Relaxed structures from a DFT study of interstitial Cu at the intrinsic stacking fault on (111) in ZnSe (F-43m)

They can include metastable forms and reference structures, such as a clean host or a free molecule. Learned potentials proposed many of the starting structures, and made any amorphous part.

A guest at one site (CuSe96Zn96, charge +1), relaxed in r2SCAN:
193
Lattice="12.0207 -6.9402 0 0 13.8803 0 0 0 26.1967" pbc="T T T"
Zn 10.017 -3.477 -0.002
Zn 6.01 3.464 -0.002
Zn 2.003 10.404 -0.002
Se 10.018 -3.477 2.444
Se 4.007 -0.006 2.443
Se 8.014 -0.006 2.443
Se 2.003 3.464 2.443
Se 6.01 3.464 2.444
Se 10.017 3.464 2.443
Se 0 6.934 2.443
Se 4.007 6.934 2.443
Se 8.014 6.934 2.443
Se 2.003 10.404 2.444
Se 6.01 10.404 2.443
Se 0 13.874 2.443
Zn 6.01 -1.163 3.259
Zn 10.017 -1.163 3.259
Zn 0.001 2.307 3.26
Zn 4.006 2.307 3.26
Zn 8.014 2.307 3.259
Zn 2.003 5.777 3.259
Zn 6.011 5.777 3.259
Zn 10.017 5.777 3.259
Zn 0 9.247 3.259
Zn 4.007 9.247 3.259
Zn 8.014 9.247 3.259
Zn 2.003 12.718 3.26
Se 6.01 -1.163 5.71
Se 10.017 -1.163 5.711
Se 0 2.307 5.712
Se 4.007 2.307 5.712
Se 8.014 2.307 5.711
Se 2.003 5.777 5.71
Se 6.011 5.777 5.711
Se 10.017 5.777 5.71
Se 0 9.247 5.711
Se 4.007 9.247 5.711
Se 8.013 9.248 5.711
Se 2.003 12.718 5.712
Zn 8.014 -2.32 6.522
Zn 2.004 1.15 6.523
Zn 6.011 1.15 6.52
Zn 10.017 1.15 6.522
Zn 0 4.621 6.52
Zn 4.007 4.621 6.52
Zn 8.014 4.621 6.522
Zn 2.004 8.09 6.522
Zn 6.01 8.091 6.522
Zn 10.017 8.091 6.52
Zn 0 11.56 6.52
Zn 4.007 11.56 6.52
Se 8.013 -2.319 8.978
Se 12.019 -2.318 8.977
Se 2.004 1.15 8.983
Se 6.013 1.151 8.977
Se 10.017 1.15 8.978
Se 4.009 4.622 8.977
Se 8.015 4.621 8.978
Se 2.003 8.09 8.978
Se 6.01 8.091 8.978
Se 10.015 8.091 8.977
Se 0 11.558 8.977
Se 4.007 11.558 8.977
Zn 10.016 -3.476 9.789
Zn 4.012 -0.009 9.782
Zn 8.015 -0.007 9.792
Zn 2.004 3.47 9.782
Zn 6.012 3.465 9.789
Zn 10.016 3.463 9.792
Zn 0 6.935 9.792
Zn 4.007 6.935 9.792
Zn 8.012 6.934 9.792
Zn 12.016 6.931 9.782
Zn 2.004 10.403 9.789
Zn 6.011 10.403 9.792
Se 10.014 -3.475 12.256
Se 4.022 -0.015 12.257
Se 8.015 -0.007 12.258
Se 2.003 3.481 12.256
Se 6.013 3.466 12.256
Se 10.016 3.463 12.258
Se -0.001 6.935 12.258
Se 4.007 6.935 12.258
Se 8.012 6.934 12.258
Se 12.006 6.925 12.256
Se 2.003 10.4 12.256
Se 6.011 10.403 12.258
Zn 2.003 1.15 12.94
Zn 8.011 -2.318 13.074
Zn 12.009 -2.315 13.072
Zn 6.02 1.158 13.072
Zn 10.017 1.15 13.075
Zn 4.019 4.625 13.072
Zn 8.016 4.622 13.074
Zn 2.003 8.087 13.074
Zn 6.01 8.09 13.075
Zn 10.007 8.098 13.072
Zn 0.001 11.548 13.072
Zn 4.005 11.548 13.072
Se 8.014 -2.32 15.54
Se 12.009 -2.314 15.54
Se 2.003 1.15 15.507
Se 6.021 1.157 15.54
Se 10.017 1.15 15.541
Se 4.018 4.626 15.54
Se 8.014 4.62 15.54
Se 2.003 8.091 15.54
Se 6.01 8.09 15.541
Se 10.007 8.097 15.54
Se 0.001 11.548 15.54
Se 4.006 11.548 15.54
Zn 4.052 -0.032 16.327
Zn 2.003 3.516 16.327
Zn 11.976 6.908 16.327
Zn 10.011 -3.473 16.363
Zn 8.02 -0.011 16.355
Zn 6.016 3.467 16.363
Zn 10.01 3.461 16.355
Zn 0.001 6.942 16.355
Zn 4.006 6.942 16.355
Zn 8.007 6.929 16.355
Zn 2.003 10.397 16.363
Zn 6.018 10.401 16.355
Cu 2.004 1.151 17.99
Se 10.007 -3.47 18.817
Se 4.035 -0.023 18.832
Se 8.023 0 18.813
Se 12.011 -0.001 18.813
Se 2.003 3.497 18.832
Se 6.021 3.47 18.817
Se 10.018 3.452 18.813
Se 4.017 6.939 18.813
Se 8.004 6.94 18.813
Se 11.992 6.917 18.832
Se 2.003 10.392 18.817
Se 6.01 10.393 18.813
Zn 11.977 -4.608 19.682
Zn 6.111 -1.221 19.689
Zn 10.019 -1.162 19.656
Zn 4.051 2.333 19.682
Zn 8.014 2.305 19.656
Zn 12.019 2.308 19.656
Zn 9.917 5.719 19.689
Zn 6.009 5.778 19.656
Zn 2.004 5.894 19.689
Zn 4.009 9.248 19.656
Zn 8.013 9.245 19.656
Zn 2.004 12.666 19.682
Se 6.008 -1.162 22.112
Se 10.014 -1.162 22.098
Se 0 2.307 22.109
Se 4.007 2.307 22.109
Se 8.017 2.309 22.098
Se 2.003 5.775 22.112
Se 6.014 5.778 22.098
Se 10.019 5.778 22.112
Se 0 9.244 22.098
Se 4.006 9.244 22.098
Se 8.011 9.249 22.098
Se 2.003 12.717 22.109
Zn 8.017 -2.322 22.933
Zn 12.011 -2.316 22.93
Zn 2.003 1.15 22.933
Zn 6.019 1.157 22.93
Zn 10.017 1.15 22.927
Zn 4.017 4.625 22.93
Zn 8.01 4.618 22.933
Zn 2.003 8.095 22.933
Zn 6.01 8.091 22.927
Zn 10.009 8.097 22.93
Zn 0.001 11.55 22.93
Zn 4.006 11.55 22.93
Se 8.014 -2.32 25.374
Se 2.003 1.15 25.372
Se 6.011 1.151 25.372
Se 10.017 1.15 25.37
Se 0 4.621 25.372
Se 4.007 4.621 25.372
Se 8.014 4.62 25.374
Se 2.003 8.091 25.374
Se 6.01 8.091 25.37
Se 10.017 8.091 25.372
Se 0 11.56 25.372
Se 4.007 11.56 25.372
Zn 4.008 -0.007 26.193
Zn 8.015 -0.006 26.193
Zn 2.003 3.465 26.193
Zn 10.017 3.463 26.193
Zn -0.001 6.934 26.193
Zn 4.008 6.934 26.193
Zn 8.013 6.934 26.193
Zn 6.01 10.403 26.193
Zn -0.001 13.873 26.193
